Relaxed structures: Ag5PO4F2

A uniaxial stress strained Ag5PO4F2 along [100]. Positive strain is tensile. Indices refer to the conventional cell of the ordered crystal (Amm2). The atoms and the rest of the lattice relaxed, so that the only stress is the imposed one.

Ag5PO4F2 (Amm2), unstable to distortion according to a learned potential, relaxed in PBEsol (Quantum ESPRESSO):
{"group": "Amm2", "cell": {"a": 6.741, "b": 8.865, "c": 5.446}, "sites": [["Ag", "2a", 0, 0, 0.9438], ["Ag", "8f", 0.2552, 0.1631, 0.5711], ["F", "4d", 0, 0.1813, 0.2854], ["O", "4c", 0.3165, 0, 0.9097], ["O", "4e", 0.5, 0.1452, 0.2434], ["P", "2b", 0.5, 0, 0.0833]]}

Ag5PO4F2 (Amm2), unstable to distortion according to a learned potential, relaxed in r2SCAN (VASP):
{"group": "Amm2", "cell": {"a": 6.799, "b": 8.852, "c": 5.516}, "sites": [["Ag", "2a", 0, 0, 0.9584], ["Ag", "8f", 0.2589, 0.1644, 0.5693], ["F", "4d", 0, 0.1875, 0.293], ["O", "4c", 0.3183, 0, 0.909], ["O", "4e", 0.5, 0.1436, 0.2359], ["P", "2b", 0.5, 0, 0.0772]]}

Ag5PO4F2 (Amm2), unstable to distortion according to a learned potential, relaxed in SOGGA (VASP):
{"group": "Amm2", "cell": {"a": 6.715, "b": 8.784, "c": 5.428}, "sites": [["Ag", "2a", 0, 0, 0.9369], ["Ag", "8f", 0.2541, 0.1632, 0.5714], ["F", "4d", 0, 0.1789, 0.2832], ["O", "4c", 0.3161, 0, 0.9113], ["O", "4e", 0.5, 0.1466, 0.2459], ["P", "2b", 0.5, 0, 0.0852]]}

Ag5PO4F2 (Amm2), -3% uniaxial strain along [100], relaxed in HSE06 (VASP):
{"group": "Amm2", "cell": {"a": 6.605, "b": 9.335, "c": 5.671}, "sites": [["Ag", "2a", 0, 0, 0.0397], ["Ag", "8f", 0.2729, 0.1691, 0.5741], ["F", "4d", 0, 0.196, 0.3216], ["O", "4c", 0.3127, 0, 0.8813], ["O", "4e", 0.5, 0.1352, 0.2007], ["P", "2b", 0.5, 0, 0.0452]]}

Ag5PO4F2 (Amm2), -3% uniaxial strain along [100], relaxed in PBEsol (Quantum ESPRESSO):
{"group": "Amm2", "cell": {"a": 6.539, "b": 8.939, "c": 5.558}, "sites": [["Ag", "2a", 0, 0, 0.9463], ["Ag", "8f", 0.2561, 0.161, 0.5725], ["F", "4d", 0, 0.1818, 0.2835], ["O", "4c", 0.3152, 0, 0.9091], ["O", "4e", 0.5, 0.1439, 0.241], ["P", "2b", 0.5, 0, 0.0845]]}

Ag5PO4F2 (Amm2), -3% uniaxial strain along [100], relaxed in r2SCAN (VASP):
{"group": "Amm2", "cell": {"a": 6.595, "b": 8.95, "c": 5.608}, "sites": [["Ag", "2a", 0, 0, 0.9588], ["Ag", "8f", 0.2596, 0.1625, 0.5712], ["F", "4d", 0, 0.1872, 0.2901], ["O", "4c", 0.3165, 0, 0.9086], ["O", "4e", 0.5, 0.142, 0.2343], ["P", "2b", 0.5, 0, 0.0786]]}

Ag5PO4F2 (Amm2), -3% uniaxial strain along [100], relaxed in SOGGA (VASP):
{"group": "Amm2", "cell": {"a": 6.516, "b": 8.866, "c": 5.537}, "sites": [["Ag", "2a", 0, 0, 0.9405], ["Ag", "8f", 0.2551, 0.161, 0.5729], ["F", "4d", 0, 0.1796, 0.2812], ["O", "4c", 0.3148, 0, 0.9105], ["O", "4e", 0.5, 0.1451, 0.2434], ["P", "2b", 0.5, 0, 0.0863]]}

Ag5PO4F2 (Amm2), -1.5% uniaxial strain along [100], relaxed in HSE06 (VASP):
{"group": "Amm2", "cell": {"a": 6.707, "b": 9.256, "c": 5.624}, "sites": [["Ag", "2a", 0, 0, 0.021], ["Ag", "8f", 0.2708, 0.1693, 0.5727], ["F", "4d", 0, 0.1933, 0.3191], ["O", "4c", 0.3154, 0, 0.8862], ["O", "4e", 0.5, 0.1365, 0.2074], ["P", "2b", 0.5, 0, 0.051]]}

Ag5PO4F2 (Amm2), -1.5% uniaxial strain along [100], relaxed in PBEsol (Quantum ESPRESSO):
{"group": "Amm2", "cell": {"a": 6.64, "b": 8.898, "c": 5.504}, "sites": [["Ag", "2a", 0, 0, 0.9455], ["Ag", "8f", 0.2557, 0.162, 0.5718], ["F", "4d", 0, 0.1817, 0.2848], ["O", "4c", 0.3157, 0, 0.9094], ["O", "4e", 0.5, 0.1446, 0.2419], ["P", "2b", 0.5, 0, 0.0836]]}

Ag5PO4F2 (Amm2), -1.5% uniaxial strain along [100], relaxed in r2SCAN (VASP):
{"group": "Amm2", "cell": {"a": 6.697, "b": 8.901, "c": 5.562}, "sites": [["Ag", "2a", 0, 0, 0.9589], ["Ag", "8f", 0.2593, 0.1634, 0.5703], ["F", "4d", 0, 0.1874, 0.2917], ["O", "4c", 0.3172, 0, 0.9087], ["O", "4e", 0.5, 0.1428, 0.2349], ["P", "2b", 0.5, 0, 0.0777]]}

Ag5PO4F2 (Amm2), -1.5% uniaxial strain along [100], relaxed in SOGGA (VASP):
{"group": "Amm2", "cell": {"a": 6.617, "b": 8.818, "c": 5.486}, "sites": [["Ag", "2a", 0, 0, 0.939], ["Ag", "8f", 0.2546, 0.1622, 0.5722], ["F", "4d", 0, 0.1792, 0.2827], ["O", "4c", 0.3153, 0, 0.9108], ["O", "4e", 0.5, 0.146, 0.2442], ["P", "2b", 0.5, 0, 0.0854]]}

Ag5PO4F2 (Amm2), +1.5% uniaxial strain along [100], relaxed in HSE06 (VASP):
{"group": "Amm2", "cell": {"a": 6.911, "b": 9.118, "c": 5.545}, "sites": [["Ag", "2a", 0, 0, 0.0074], ["Ag", "8f", 0.2688, 0.1699, 0.5696], ["F", "4d", 0, 0.1914, 0.3195], ["O", "4c", 0.319, 0, 0.8906], ["O", "4e", 0.5, 0.1388, 0.2136], ["P", "2b", 0.5, 0, 0.0551]]}

Ag5PO4F2 (Amm2), +1.5% uniaxial strain along [100], relaxed in PBEsol (Quantum ESPRESSO):
{"group": "Amm2", "cell": {"a": 6.843, "b": 8.831, "c": 5.386}, "sites": [["Ag", "2a", 0, 0, 0.9416], ["Ag", "8f", 0.2546, 0.1641, 0.5702], ["F", "4d", 0, 0.1808, 0.2859], ["O", "4c", 0.3175, 0, 0.9101], ["O", "4e", 0.5, 0.1458, 0.2454], ["P", "2b", 0.5, 0, 0.0832]]}

Ag5PO4F2 (Amm2), +1.5% uniaxial strain along [100], relaxed in r2SCAN (VASP):
{"group": "Amm2", "cell": {"a": 6.901, "b": 8.801, "c": 5.471}, "sites": [["Ag", "2a", 0, 0, 0.9578], ["Ag", "8f", 0.2586, 0.1654, 0.5681], ["F", "4d", 0, 0.1877, 0.2944], ["O", "4c", 0.3195, 0, 0.9092], ["O", "4e", 0.5, 0.1445, 0.2371], ["P", "2b", 0.5, 0, 0.0767]]}

Ag5PO4F2 (Amm2), +1.5% uniaxial strain along [100], relaxed in SOGGA (VASP):
{"group": "Amm2", "cell": {"a": 6.818, "b": 8.751, "c": 5.366}, "sites": [["Ag", "2a", 0, 0, 0.9345], ["Ag", "8f", 0.2536, 0.1643, 0.5705], ["F", "4d", 0, 0.1787, 0.2836], ["O", "4c", 0.3171, 0, 0.9117], ["O", "4e", 0.5, 0.1471, 0.248], ["P", "2b", 0.5, 0, 0.0852]]}

Ag5PO4F2 (Amm2), +3% uniaxial strain along [100], relaxed in HSE06 (VASP):
{"group": "Amm2", "cell": {"a": 7.013, "b": 9.048, "c": 5.513}, "sites": [["Ag", "2a", 0, 0, 0.0062], ["Ag", "8f", 0.2683, 0.1705, 0.5679], ["F", "4d", 0, 0.1912, 0.3214], ["O", "4c", 0.3207, 0, 0.8913], ["O", "4e", 0.5, 0.1399, 0.2149], ["P", "2b", 0.5, 0, 0.0552]]}

Ag5PO4F2 (Amm2), +3% uniaxial strain along [100], relaxed in PBEsol (Quantum ESPRESSO):
{"group": "Amm2", "cell": {"a": 6.944, "b": 8.8, "c": 5.324}, "sites": [["Ag", "2a", 0, 0, 0.9386], ["Ag", "8f", 0.254, 0.1652, 0.5694], ["F", "4d", 0, 0.1801, 0.286], ["O", "4c", 0.3188, 0, 0.9105], ["O", "4e", 0.5, 0.1463, 0.2478], ["P", "2b", 0.5, 0, 0.0835]]}

Ag5PO4F2 (Amm2), +3% uniaxial strain along [100], relaxed in r2SCAN (VASP):
{"group": "Amm2", "cell": {"a": 7.003, "b": 8.748, "c": 5.426}, "sites": [["Ag", "2a", 0, 0, 0.9574], ["Ag", "8f", 0.2583, 0.1664, 0.567], ["F", "4d", 0, 0.1878, 0.2961], ["O", "4c", 0.3209, 0, 0.9091], ["O", "4e", 0.5, 0.1453, 0.2381], ["P", "2b", 0.5, 0, 0.0762]]}

Ag5PO4F2 (Amm2), +3% uniaxial strain along [100], relaxed in SOGGA (VASP):
{"group": "Amm2", "cell": {"a": 6.919, "b": 8.717, "c": 5.306}, "sites": [["Ag", "2a", 0, 0, 0.9318], ["Ag", "8f", 0.253, 0.1653, 0.5696], ["F", "4d", 0, 0.1784, 0.2837], ["O", "4c", 0.3182, 0, 0.9122], ["O", "4e", 0.5, 0.1477, 0.2504], ["P", "2b", 0.5, 0, 0.0855]]}

Ag5PO4F2 (Amm2), +3% uniaxial strain along [100], other dimensions held, relaxed in HSE06 (VASP):
{"group": "Amm2", "cell": {"a": 7.013, "b": 9.193, "c": 5.583}, "sites": [["Ag", "2a", 0, 0, 0.0186], ["Ag", "8f", 0.2707, 0.1735, 0.5712], ["F", "4d", 0, 0.1876, 0.3306], ["O", "4c", 0.3202, 0, 0.8843], ["O", "4e", 0.5, 0.1379, 0.2042], ["P", "2b", 0.5, 0, 0.0465]]}

Ag5PO4F2 (Amm2), +3% uniaxial strain along [100], other dimensions held, relaxed in PBEsol (Quantum ESPRESSO):
{"group": "Amm2", "cell": {"a": 6.944, "b": 8.864, "c": 5.446}, "sites": [["Ag", "2a", 0, 0, 0.9522], ["Ag", "8f", 0.2569, 0.1651, 0.5697], ["F", "4d", 0, 0.1835, 0.2962], ["O", "4c", 0.3185, 0, 0.9062], ["O", "4e", 0.5, 0.1453, 0.2379], ["P", "2b", 0.5, 0, 0.0766]]}

Ag5PO4F2 (Amm2), +3% uniaxial strain along [100], other dimensions held, relaxed in r2SCAN (VASP):
{"group": "Amm2", "cell": {"a": 7.003, "b": 8.852, "c": 5.516}, "sites": [["Ag", "2a", 0, 0, 0.9709], ["Ag", "8f", 0.2609, 0.1666, 0.5673], ["F", "4d", 0, 0.191, 0.3033], ["O", "4c", 0.3207, 0, 0.9052], ["O", "4e", 0.5, 0.1437, 0.2303], ["P", "2b", 0.5, 0, 0.0706]]}

Ag5PO4F2 (Amm2), +3% uniaxial strain along [100], other dimensions held, relaxed in SOGGA (VASP):
{"group": "Amm2", "cell": {"a": 6.919, "b": 8.783, "c": 5.426}, "sites": [["Ag", "2a", 0, 0, 0.9427], ["Ag", "8f", 0.2555, 0.165, 0.5701], ["F", "4d", 0, 0.1816, 0.2923], ["O", "4c", 0.3181, 0, 0.9089], ["O", "4e", 0.5, 0.1466, 0.2417], ["P", "2b", 0.5, 0, 0.0797]]}
